Relaxed structures from a DFT study of the reaction C2H2(g) → C2H2* (addition to dangling bonds; one C atom bonds to the bare site) at a bare C atom on otherwise H-covered 4H-SiC(000-1)

They can include metastable forms and reference structures, such as a clean host or a free molecule. Learned potentials proposed many of the starting structures, and made any amorphous part.

A slab (C50H25Si48, net moment 1 μB), relaxed in r2SCAN+rVV10 with the first 36 atoms held:
123
Lattice="10.6518 0 0 -5.3259 9.2247 0 0 0 27.5" pbc="T T F"
H 3.551 0 6
H 8.877 0 6
H 0.888 1.538 6
H 6.213 1.538 6
H -1.775 3.075 6
H 3.551 3.075 6
H 0.888 4.612 6
H 6.213 4.612 6
H -1.775 6.15 6
H 3.551 6.15 6
H -4.438 7.687 6
H 0.888 7.687 6
Si 3.551 0 7.49
Si 8.877 0 7.49
Si 0.888 1.538 7.49
Si 6.213 1.538 7.49
Si -1.775 3.075 7.49
Si 3.551 3.075 7.49
Si 0.888 4.612 7.49
Si 6.213 4.612 7.49
Si -1.775 6.15 7.49
Si 3.551 6.15 7.49
Si -4.438 7.687 7.49
Si 0.888 7.687 7.49
C 0 0 8.117
C 5.326 0 8.117
C 2.663 1.538 8.117
C 7.989 1.538 8.117
C 0 3.075 8.117
C 5.326 3.075 8.117
C -2.663 4.612 8.117
C 2.663 4.612 8.117
C 0 6.15 8.117
C 5.326 6.15 8.117
C -2.663 7.687 8.117
C 2.663 7.687 8.117
Si 0 -0.001 10.007
Si 5.326 0 10.007
Si 2.663 1.538 10.008
Si 7.99 1.538 10.007
Si 0 3.075 10.007
Si 5.325 3.075 10.008
Si -2.662 4.612 10.007
Si 2.663 4.612 10.008
Si 5.326 6.15 10.007
Si 0 6.151 10.007
Si -2.663 7.687 10.007
Si 2.662 7.688 10.007
C 3.55 -0.001 10.641
C 8.876 0 10.642
C 0.887 1.537 10.641
C 6.214 1.537 10.641
C -1.775 3.075 10.642
C 3.551 3.075 10.644
C 0.887 4.613 10.64
C 6.214 4.612 10.64
C -1.775 6.15 10.642
C 3.55 6.151 10.64
C -4.438 7.687 10.642
C 0.888 7.688 10.642
Si 8.876 0 12.526
Si 0.884 1.535 12.524
Si 6.218 1.536 12.524
Si -1.775 3.075 12.526
Si 3.551 3.075 12.532
Si 0.884 4.615 12.524
Si 6.218 4.614 12.523
Si -1.775 6.15 12.526
Si 3.55 6.154 12.523
Si -4.438 7.687 12.526
Si 0.888 7.687 12.526
Si -1.776 9.221 12.524
C 4.442 1.53 13.146
C 1.767 3.075 13.146
C 4.442 4.619 13.145
C 1.775 0 13.156
C 7.102 -0.001 13.156
C 9.763 1.537 13.156
C 7.101 3.075 13.155
C -0.889 4.613 13.156
C 1.775 6.15 13.155
C -3.549 6.151 13.155
C -0.887 7.686 13.156
C 4.439 7.689 13.155
Si 1.775 0 15.047
Si 4.446 1.524 15.049
Si 9.761 1.537 15.047
Si 1.76 3.075 15.049
Si 7.1 3.076 15.048
Si -0.89 4.613 15.048
Si 4.447 4.628 15.047
Si 1.777 6.149 15.048
Si -3.55 6.151 15.047
Si -0.887 7.684 15.047
Si 4.439 7.689 15.047
Si 1.777 9.223 15.048
C 3.55 3.075 15.484
C 8.877 0 15.644
C 0.885 1.535 15.646
C 6.217 1.537 15.647
C -1.776 3.075 15.643
C 0.885 4.615 15.647
C 6.217 4.614 15.645
C -1.776 6.15 15.644
C 3.55 6.154 15.645
C -4.438 7.688 15.642
C 0.888 7.686 15.643
C -1.776 9.221 15.646
H 0.881 1.534 16.747
H 6.22 1.537 16.748
H 8.874 3.075 16.743
H 0.884 4.617 16.747
H 6.214 4.618 16.745
H -1.777 6.149 16.744
H 3.556 6.153 16.746
H 0.889 7.686 16.744
H 6.212 7.684 16.743
H -1.775 9.217 16.747
H 3.551 9.223 16.744
H 3.811 3.453 17.823
C 4.138 3.962 18.707
C 4.52 4.558 19.675
H 4.857 5.081 20.537
